Relaxed structures: Pm-3m LaPd3(110) on P-3m1 CaMg2Sb2(0001)

4 cells of LaPd3(110) on 5 of CaMg2Sb2(0001), with [001] along [1-100]; the film is strained by −1.7% and −3.7% in the plane and +3.4% along its normal. The learned potential PET-MAD placed the film on the substrate, for up to three pairs of terminations. DFT then relaxed up to 6 Å on each side of the interface, with the rest of the substrate held and the rest of the film rigid, and the same atoms of each slab alone.

The interface (15 Ca, 16 La, 30 Mg, 48 Pd and 30 Sb atoms), relaxed in r2SCAN+rVV10:
139
Lattice="0 8.0572 0 -11.6295 -4.0286 0 0 0 46.08" pbc="T T F"
Mg -9.306 -2.681 6.825
Mg -6.981 1.347 6.825
Mg -2.329 1.347 6.825
Mg -4.655 5.376 6.825
Mg -0.003 5.376 6.825
Sb -6.979 -1.34 7.419
Sb -9.305 2.689 7.419
Sb -4.653 2.689 7.419
Sb -0.001 2.689 7.419
Sb -2.327 6.717 7.419
Ca -11.626 -4.027 9.376
Ca -9.3 0.002 9.376
Ca -4.648 0.002 9.376
Ca -6.974 4.031 9.376
Ca -2.322 4.031 9.376
Sb -9.304 -2.686 11.203
Sb -6.978 1.343 11.203
Sb -2.326 1.343 11.203
Sb -4.652 5.371 11.203
Sb 0 5.371 11.203
Mg -6.978 -1.343 12.13
Mg -9.304 2.686 12.13
Mg -4.652 2.686 12.13
Mg 0 2.686 12.13
Mg -2.326 6.714 12.13
Mg -9.304 -2.686 14.108
Mg -6.978 1.343 14.108
Mg -2.326 1.343 14.108
Mg -4.652 5.371 14.108
Mg 0 5.371 14.108
Sb -6.978 -1.343 15.036
Sb -9.304 2.686 15.036
Sb -4.652 2.686 15.036
Sb 0 2.686 15.036
Sb -2.326 6.714 15.036
Ca -9.304 0 16.888
Ca -4.652 0 16.888
Ca 0 0 16.888
Ca -6.978 4.029 16.888
Ca -2.326 4.029 16.888
Sb -9.304 -2.686 18.741
Sb -6.978 1.343 18.741
Sb -2.326 1.343 18.741
Sb -4.652 5.371 18.741
Sb 0 5.371 18.741
Mg -6.978 -1.343 19.668
Mg -9.304 2.686 19.668
Mg -4.652 2.686 19.668
Mg 0 2.686 19.668
Mg -2.326 6.714 19.668
Mg -9.304 -2.686 21.646
Mg -6.978 1.343 21.646
Mg -2.326 1.343 21.646
Mg -4.652 5.371 21.646
Mg 0 5.371 21.646
Sb -6.967 -1.33 22.552
Sb -9.315 2.698 22.552
Sb -4.625 2.693 22.581
Sb -0.027 2.694 22.579
Sb -2.327 6.692 22.591
Ca -9.346 0.05 24.345
Ca -6.936 4.078 24.342
Ca -4.578 -0.019 24.415
Ca -0.075 -0.018 24.411
Ca -2.322 4.09 24.55
Sb -9.355 -2.717 25.924
Sb -6.927 1.317 25.929
Sb -2.322 1.396 26.311
Sb -11.389 1.514 26.447
Sb -4.9 5.539 26.453
Mg -11.493 -1.296 26.994
Mg -4.78 2.731 26.989
Mg -7.584 -1.102 27.302
Mg -8.705 2.926 27.3
Mg -2.324 6.807 27.419
Pd -9.596 0.69 28.432
Pd -6.698 4.724 28.435
Pd -9.485 -2.935 28.611
Pd -6.804 1.091 28.615
Pd -3.673 1.015 28.732
Pd -0.986 1.02 28.737
Pd -3.674 4.753 28.667
Pd -0.982 4.754 28.666
La -5.214 -1.123 29.914
La -11.071 2.908 29.919
Pd -8.089 -1.075 30.071
Pd -8.202 2.954 30.068
Pd -2.328 6.919 30.135
Pd -2.33 2.919 30.235
La -11.023 -1.084 30.265
La -5.268 2.947 30.262
Pd -9.592 -3.136 31.587
Pd -9.582 0.95 31.596
Pd -6.697 0.891 31.586
Pd -3.811 0.867 31.63
Pd -0.849 0.868 31.631
Pd -6.708 4.983 31.594
Pd -3.797 4.966 31.64
Pd -0.866 4.965 31.637
La -8.143 -1.099 33.146
Pd -5.248 -1.099 33.12
Pd -11.04 2.927 33.124
La -8.146 2.93 33.146
La -2.331 2.912 33.143
Pd -11.043 -1.105 33.177
Pd -5.248 2.922 33.179
La -2.331 6.959 33.169
Pd -9.592 -3.118 34.67
Pd -9.592 0.911 34.67
Pd -6.697 0.912 34.666
Pd -3.777 0.911 34.67
Pd -0.883 0.912 34.666
Pd -6.697 4.941 34.666
Pd -3.777 4.939 34.67
Pd -0.883 4.941 34.666
La -11.053 -1.103 36.154
La -5.239 -1.103 36.154
La -11.053 2.925 36.154
La -5.239 2.925 36.154
Pd -8.146 -1.103 36.257
Pd -8.146 2.926 36.257
Pd -2.331 2.926 36.257
Pd -2.331 6.955 36.257
Pd -9.551 -3.115 37.779
Pd -9.551 0.913 37.779
Pd -6.742 0.911 37.776
Pd -3.736 0.913 37.779
Pd -0.927 0.911 37.776
Pd -6.742 4.94 37.776
Pd -3.736 4.942 37.779
Pd -0.927 4.94 37.776
Pd -11.054 -1.104 39.038
Pd -5.24 -1.104 39.038
Pd -11.054 2.925 39.038
Pd -5.24 2.925 39.038
La -8.146 -1.1 39.285
La -8.146 2.928 39.285
La -2.331 2.928 39.285
La -2.331 6.957 39.285

The strained slab of Pm-3m LaPd3(110) alone (16 La and 48 Pd atoms), relaxed in r2SCAN+rVV10:
64
Lattice="0 8.0572 0 -11.6295 -4.0286 0 0 0 24" pbc="T T F"
Pd -9.507 -3.086 6.757
Pd -9.507 0.943 6.757
Pd -6.784 0.944 6.757
Pd -3.692 0.942 6.757
Pd -0.969 0.944 6.757
Pd -6.784 4.975 6.757
Pd -3.692 4.972 6.757
Pd -0.969 4.974 6.757
La -11.053 -1.071 7.959
La -5.238 -1.07 7.963
La -11.053 2.958 7.961
La -5.238 2.958 7.957
Pd -8.146 -1.07 8.126
Pd -8.145 2.958 8.126
Pd -2.331 2.958 8.125
Pd -2.331 6.986 8.126
Pd -9.615 -3.084 9.609
Pd -9.615 0.944 9.609
Pd -6.675 0.944 9.609
Pd -3.8 0.944 9.609
Pd -0.86 0.943 9.609
Pd -6.675 4.971 9.609
Pd -3.8 4.972 9.609
Pd -0.86 4.972 9.609
Pd -11.052 -1.071 11.101
La -8.145 -1.07 11.093
Pd -5.237 -1.071 11.101
Pd -11.051 2.958 11.101
La -8.145 2.958 11.093
Pd -5.237 2.958 11.101
La -2.33 2.958 11.093
La -2.33 6.987 11.093
Pd -9.591 -3.086 12.617
Pd -9.591 0.943 12.617
Pd -6.696 0.945 12.614
Pd -3.776 0.943 12.617
Pd -0.882 0.945 12.614
Pd -6.696 4.973 12.614
Pd -3.776 4.971 12.617
Pd -0.882 4.973 12.614
La -11.052 -1.071 14.101
La -5.238 -1.071 14.101
La -11.052 2.958 14.101
La -5.238 2.958 14.101
Pd -8.145 -1.07 14.204
Pd -8.145 2.958 14.204
Pd -2.33 2.958 14.204
Pd -2.33 6.987 14.204
Pd -9.55 -3.083 15.727
Pd -9.55 0.945 15.727
Pd -6.741 0.943 15.723
Pd -3.736 0.945 15.727
Pd -0.926 0.943 15.723
Pd -6.741 4.972 15.723
Pd -3.736 4.974 15.727
Pd -0.926 4.972 15.723
Pd -11.053 -1.071 16.986
Pd -5.239 -1.071 16.986
Pd -11.053 2.957 16.986
Pd -5.239 2.957 16.986
La -8.145 -1.068 17.233
La -8.145 2.961 17.233
La -2.33 2.961 17.233
La -2.33 6.989 17.233

The interface (15 Ca, 16 La, 30 Mg, 48 Pd and 30 Sb atoms), relaxed in r2SCAN+rVV10:
139
Lattice="0 8.0572 0 -11.6295 -4.0286 0 0 0 48" pbc="T T F"
Mg -9.306 -2.681 7.29
Mg -6.981 1.347 7.29
Mg -2.329 1.347 7.29
Mg -4.655 5.376 7.29
Mg -0.003 5.376 7.29
Sb -6.979 -1.34 7.884
Sb -9.305 2.689 7.884
Sb -4.653 2.689 7.884
Sb -0.001 2.689 7.884
Sb -2.327 6.717 7.884
Ca -11.626 -4.027 9.841
Ca -9.3 0.002 9.841
Ca -4.648 0.002 9.841
Ca -6.974 4.031 9.841
Ca -2.322 4.031 9.841
Sb -9.304 -2.686 11.668
Sb -6.978 1.343 11.668
Sb -2.326 1.343 11.668
Sb -4.652 5.371 11.668
Sb 0 5.371 11.668
Mg -6.978 -1.343 12.595
Mg -9.304 2.686 12.595
Mg -4.652 2.686 12.595
Mg 0 2.686 12.595
Mg -2.326 6.714 12.595
Mg -9.304 -2.686 14.573
Mg -6.978 1.343 14.573
Mg -2.326 1.343 14.573
Mg -4.652 5.371 14.573
Mg 0 5.371 14.573
Sb -6.978 -1.343 15.5
Sb -9.304 2.686 15.5
Sb -4.652 2.686 15.5
Sb 0 2.686 15.5
Sb -2.326 6.714 15.5
Ca -9.304 0 17.353
Ca -4.652 0 17.353
Ca 0 0 17.353
Ca -6.978 4.029 17.353
Ca -2.326 4.029 17.353
Sb -9.304 -2.686 19.206
Sb -6.978 1.343 19.206
Sb -2.326 1.343 19.206
Sb -4.652 5.371 19.206
Sb 0 5.371 19.206
Mg -6.978 -1.343 20.133
Mg -9.304 2.686 20.133
Mg -4.652 2.686 20.133
Mg 0 2.686 20.133
Mg -2.326 6.714 20.133
Mg -9.304 -2.686 22.111
Mg -6.978 1.343 22.111
Mg -2.326 1.343 22.111
Mg -4.652 5.371 22.111
Mg 0 5.371 22.111
Sb -6.974 -1.343 23.025
Sb -9.337 2.69 23.027
Sb -4.646 2.69 23.039
Sb -2.337 6.702 23.039
Sb -11.621 -1.352 23.05
Ca -9.264 0.065 24.754
Ca -7.052 3.923 24.825
Ca -4.657 0.068 24.9
Ca -0.117 7.967 24.947
Ca -2.201 4.015 24.967
Sb -4.715 5.263 26.4
Sb -9.415 -2.624 26.459
Sb -2.241 1.348 26.727
Sb -7.049 1.345 26.963
Sb -0.319 5.509 27.246
Mg -7.004 -1.576 27.305
Mg -4.485 2.735 27.703
Mg -9.575 3.005 27.795
Mg -2.927 6.851 27.835
Mg -10.012 -0.411 28.044
Pd -4.905 5.351 29.047
Pd -8.858 -2.642 29.131
Pd -8.424 1.223 29.238
Pd -2.863 1.25 29.242
La -1.039 3.413 30.199
La -6.755 3.407 30.259
La -0.722 7.392 30.299
La -6.59 -0.624 30.423
Pd -3.683 -0.846 30.601
Pd -9.64 3.268 30.611
Pd -3.855 3.369 30.574
Pd -9.762 -0.635 30.66
Pd -11.129 -2.686 31.917
Pd -8.174 -2.679 31.885
Pd -5.25 1.335 31.925
Pd -2.313 1.31 31.949
Pd -11.137 1.326 31.997
Pd -8.119 1.328 32.012
Pd -5.313 5.338 31.95
Pd -2.279 5.324 31.97
Pd -0.91 3.317 33.444
Pd -6.723 3.355 33.447
La -9.63 -0.698 33.542
Pd -6.711 -0.7 33.466
La -3.799 -0.698 33.519
La -3.808 3.333 33.524
La -9.624 3.355 33.535
Pd -0.895 7.382 33.453
Pd -11.081 -2.705 35.015
Pd -8.174 -2.705 35.015
Pd -11.081 1.323 35.015
Pd -8.174 1.323 35.015
Pd -5.267 1.323 35.015
Pd -2.359 1.323 35.015
Pd -5.267 5.352 35.015
Pd -2.359 5.352 35.015
La -6.721 -0.692 36.511
La -6.721 3.337 36.511
La -0.906 3.337 36.511
La -0.906 7.365 36.511
Pd -9.623 -0.69 36.578
Pd -3.808 -0.69 36.578
Pd -9.623 3.339 36.578
Pd -3.808 3.339 36.578
Pd -11.038 -2.704 38.038
Pd -11.038 1.325 38.038
Pd -5.223 1.324 38.038
Pd -5.223 5.353 38.038
Pd -8.246 -2.705 38.066
Pd -8.246 1.324 38.066
Pd -2.431 1.324 38.066
Pd -2.431 5.352 38.066
Pd -6.795 -0.692 39.384
Pd -6.795 3.337 39.384
Pd -0.98 3.337 39.384
Pd -0.98 7.365 39.384
La -9.597 -0.691 39.8
La -3.782 -0.691 39.8
La -9.597 3.338 39.8
La -3.782 3.338 39.8
Pd -11.511 -2.709 40.745
Pd -11.511 1.32 40.745
Pd -5.696 1.32 40.745
Pd -5.696 5.349 40.745

The strained slab of Pm-3m LaPd3(110) alone (16 La and 48 Pd atoms), relaxed in r2SCAN+rVV10:
64
Lattice="0 8.0572 0 -11.6295 -4.0286 0 0 0 25.6" pbc="T T F"
Pd -8.557 -2.716 7.101
Pd -8.556 1.312 7.1
Pd -2.745 1.312 7.101
Pd -2.74 5.341 7.099
La -6.681 -0.702 8.05
La -6.681 3.327 8.052
La -0.866 3.326 8.051
La -0.866 7.355 8.051
Pd -9.72 -0.703 8.422
Pd -3.906 -0.706 8.422
Pd -9.72 3.324 8.422
Pd -3.905 3.327 8.422
Pd -11.169 -2.719 9.739
Pd -11.169 1.31 9.741
Pd -5.354 1.311 9.738
Pd -5.355 5.339 9.741
Pd -8.173 -2.717 9.781
Pd -8.172 1.311 9.78
Pd -2.358 1.311 9.78
Pd -2.358 5.34 9.78
Pd -6.741 -0.702 11.237
Pd -6.741 3.325 11.238
Pd -0.926 3.325 11.237
Pd -0.926 7.355 11.237
La -9.649 -0.702 11.317
La -3.834 -0.702 11.317
La -9.649 3.326 11.317
La -3.834 3.327 11.317
Pd -11.104 -2.716 12.8
Pd -8.197 -2.716 12.8
Pd -11.104 1.312 12.8
Pd -8.197 1.312 12.8
Pd -5.289 1.312 12.8
Pd -2.382 1.312 12.8
Pd -5.289 5.341 12.8
Pd -2.382 5.341 12.8
La -6.744 -0.703 14.296
La -6.744 3.326 14.296
La -0.929 3.326 14.296
La -0.929 7.354 14.296
Pd -9.646 -0.701 14.363
Pd -3.831 -0.701 14.363
Pd -9.646 3.328 14.363
Pd -3.831 3.328 14.363
Pd -11.06 -2.715 15.823
Pd -11.06 1.313 15.823
Pd -5.246 1.313 15.823
Pd -5.246 5.342 15.823
Pd -8.269 -2.716 15.851
Pd -8.269 1.312 15.851
Pd -2.454 1.312 15.851
Pd -2.454 5.341 15.851
Pd -6.818 -0.703 17.169
Pd -6.818 3.325 17.169
Pd -1.003 3.325 17.169
Pd -1.003 7.354 17.169
La -9.62 -0.702 17.585
La -3.805 -0.702 17.585
La -9.62 3.327 17.585
La -3.805 3.327 17.585
Pd -11.534 -2.72 18.53
Pd -11.534 1.309 18.53
Pd -5.719 1.309 18.53
Pd -5.719 5.337 18.53

The interface (15 Ca, 16 La, 30 Mg, 48 Pd and 30 Sb atoms), relaxed in r2SCAN+rVV10:
139
Lattice="0 8.0572 0 -11.6295 -4.0286 0 0 0 46.08" pbc="T T F"
Mg -9.306 -2.681 6.666
Mg -6.981 1.347 6.666
Mg -2.329 1.347 6.666
Mg -4.655 5.376 6.666
Mg -0.003 5.376 6.666
Sb -6.979 -1.34 7.261
Sb -9.305 2.689 7.261
Sb -4.653 2.689 7.261
Sb -0.001 2.689 7.261
Sb -2.327 6.717 7.261
Ca -11.626 -4.027 9.217
Ca -9.3 0.002 9.217
Ca -4.648 0.002 9.217
Ca -6.974 4.031 9.217
Ca -2.322 4.031 9.217
Sb -9.304 -2.686 11.044
Sb -6.978 1.343 11.044
Sb -2.326 1.343 11.044
Sb -4.652 5.371 11.044
Sb 0 5.371 11.044
Mg -6.978 -1.343 11.971
Mg -9.304 2.686 11.971
Mg -4.652 2.686 11.971
Mg 0 2.686 11.971
Mg -2.326 6.714 11.971
Mg -9.304 -2.686 13.949
Mg -6.978 1.343 13.949
Mg -2.326 1.343 13.949
Mg -4.652 5.371 13.949
Mg 0 5.371 13.949
Sb -6.978 -1.343 14.877
Sb -9.304 2.686 14.877
Sb -4.652 2.686 14.877
Sb 0 2.686 14.877
Sb -2.326 6.714 14.877
Ca -9.304 0 16.729
Ca -4.652 0 16.729
Ca 0 0 16.729
Ca -6.978 4.029 16.729
Ca -2.326 4.029 16.729
Sb -9.304 -2.686 18.582
Sb -6.978 1.343 18.582
Sb -2.326 1.343 18.582
Sb -4.652 5.371 18.582
Sb 0 5.371 18.582
Mg -6.978 -1.343 19.509
Mg -9.304 2.686 19.509
Mg -4.652 2.686 19.509
Mg 0 2.686 19.509
Mg -2.326 6.714 19.509
Mg -9.304 -2.686 21.487
Mg -6.978 1.343 21.487
Mg -2.326 1.343 21.487
Mg -4.652 5.371 21.487
Mg 0 5.371 21.487
Sb -6.999 -1.34 22.345
Sb -2.306 6.717 22.345
Sb -9.296 2.682 22.419
Sb -0.009 2.682 22.42
Sb -4.652 2.684 22.543
Ca -4.654 -0.285 24.159
Ca -9.307 -0.049 24.281
Ca -7.115 4.242 24.263
Ca -2.191 4.242 24.265
Ca 0 8.007 24.281
Mg -4.653 2.619 25.748
Sb -6.865 0.928 26.04
Sb -2.445 0.927 26.038
Sb -4.655 5.405 26.147
Sb -9.483 -2.644 26.204
Sb -11.457 1.386 26.21
Mg -8.796 2.683 26.865
Mg -0.512 2.676 26.869
Mg -7.396 -1.717 27.978
Mg -1.912 6.349 27.987
Pd -7.512 1.111 28.631
Pd -1.807 1.111 28.63
La -4.659 0.145 28.824
La -10.199 0.115 29.024
La -4.656 4.036 29.025
La -10.73 4.149 29.037
Pd -7.661 3.945 29.187
Pd -1.643 3.945 29.179
Pd -6.082 -1.948 30.408
Pd -3.232 6.101 30.411
Pd -9.002 -2 30.543
Pd -0.306 6.053 30.541
Pd -9.124 2.114 30.645
Pd -0.186 2.119 30.643
Pd -6.028 2.082 30.682
Pd -3.284 2.083 30.679
La -7.54 0.048 32.035
Pd -4.656 -0.014 31.991
La -1.774 0.044 32.029
Pd -10.436 0.056 32.084
Pd -10.505 4.087 32.089
Pd -4.654 4.152 32.088
La -7.557 4.102 32.155
La -1.749 4.101 32.153
Pd -9.022 -1.943 33.595
Pd -6.109 -1.932 33.605
Pd -6.096 2.05 33.597
Pd -3.215 2.05 33.593
Pd -9.01 2.06 33.598
Pd -0.302 2.058 33.598
Pd -3.201 6.124 33.606
Pd -0.289 6.116 33.597
Pd -7.563 0.061 35.109
Pd -1.748 0.061 35.109
Pd -7.563 4.089 35.109
Pd -1.748 4.089 35.109
La -10.47 0.057 35.159
La -4.655 0.057 35.159
La -10.47 4.086 35.159
La -4.655 4.086 35.159
Pd -8.977 -1.954 36.597
Pd -6.146 -1.955 36.6
Pd -8.977 2.075 36.597
Pd -6.146 2.074 36.6
Pd -3.162 2.075 36.597
Pd -0.331 2.074 36.6
Pd -3.162 6.103 36.597
Pd -0.331 6.102 36.6
Pd -10.47 0.06 38.091
Pd -4.656 0.06 38.091
Pd -10.47 4.089 38.091
Pd -4.656 4.089 38.091
La -7.564 0.056 38.311
La -1.749 0.056 38.311
La -7.564 4.085 38.311
La -1.749 4.085 38.311
Pd -9.113 -1.956 39.449
Pd -9.113 2.073 39.449
Pd -3.298 2.073 39.449
Pd -3.298 6.101 39.449
Pd -6.02 -1.956 39.454
Pd -6.02 2.072 39.454
Pd -0.205 2.072 39.454
Pd -0.205 6.101 39.454

The strained slab of Pm-3m LaPd3(110) alone (16 La and 48 Pd atoms), relaxed in r2SCAN+rVV10:
64
Lattice="0 8.0572 0 -11.6295 -4.0286 0 0 0 24" pbc="T T F"
La -10.475 0.056 6.811
La -4.66 0.056 6.811
La -10.475 4.085 6.811
La -4.66 4.085 6.811
Pd -7.569 0.055 6.998
Pd -1.754 0.055 6.998
Pd -7.569 4.084 6.998
Pd -1.754 4.084 6.998
Pd -9.05 -1.959 8.266
Pd -6.086 -1.958 8.265
Pd -9.05 2.07 8.266
Pd -6.086 2.07 8.265
Pd -3.235 2.07 8.266
Pd -0.272 2.07 8.265
Pd -3.235 6.098 8.266
Pd -0.272 6.099 8.265
Pd -10.475 0.056 9.805
Pd -4.66 0.056 9.805
Pd -10.475 4.084 9.805
Pd -4.66 4.084 9.805
La -7.567 0.055 9.917
La -1.753 0.056 9.917
La -7.567 4.084 9.917
La -1.753 4.084 9.917
Pd -9.034 -1.958 11.372
Pd -6.101 -1.959 11.373
Pd -9.034 2.07 11.372
Pd -6.101 2.07 11.373
Pd -3.22 2.07 11.372
Pd -0.286 2.07 11.373
Pd -3.22 6.099 11.372
Pd -0.286 6.098 11.373
La -10.475 0.054 12.933
Pd -7.568 0.057 12.884
La -4.66 0.054 12.933
Pd -1.753 0.057 12.884
La -10.475 4.083 12.933
Pd -7.568 4.086 12.884
La -4.66 4.083 12.933
Pd -1.753 4.086 12.884
Pd -8.982 -1.957 14.372
Pd -6.151 -1.958 14.374
Pd -8.982 2.071 14.372
Pd -6.151 2.07 14.374
Pd -3.167 2.071 14.372
Pd -0.336 2.071 14.374
Pd -3.167 6.1 14.372
Pd -0.336 6.099 14.374
Pd -10.475 0.057 15.865
Pd -4.661 0.057 15.865
Pd -10.475 4.086 15.865
Pd -4.661 4.086 15.865
La -7.569 0.053 16.086
La -1.754 0.053 16.086
La -7.569 4.082 16.086
La -1.754 4.082 16.086
Pd -9.118 -1.959 17.224
Pd -6.025 -1.96 17.229
Pd -9.118 2.069 17.224
Pd -6.025 2.069 17.229
Pd -3.303 2.069 17.224
Pd -0.21 2.069 17.229
Pd -3.303 6.098 17.224
Pd -0.21 6.097 17.229
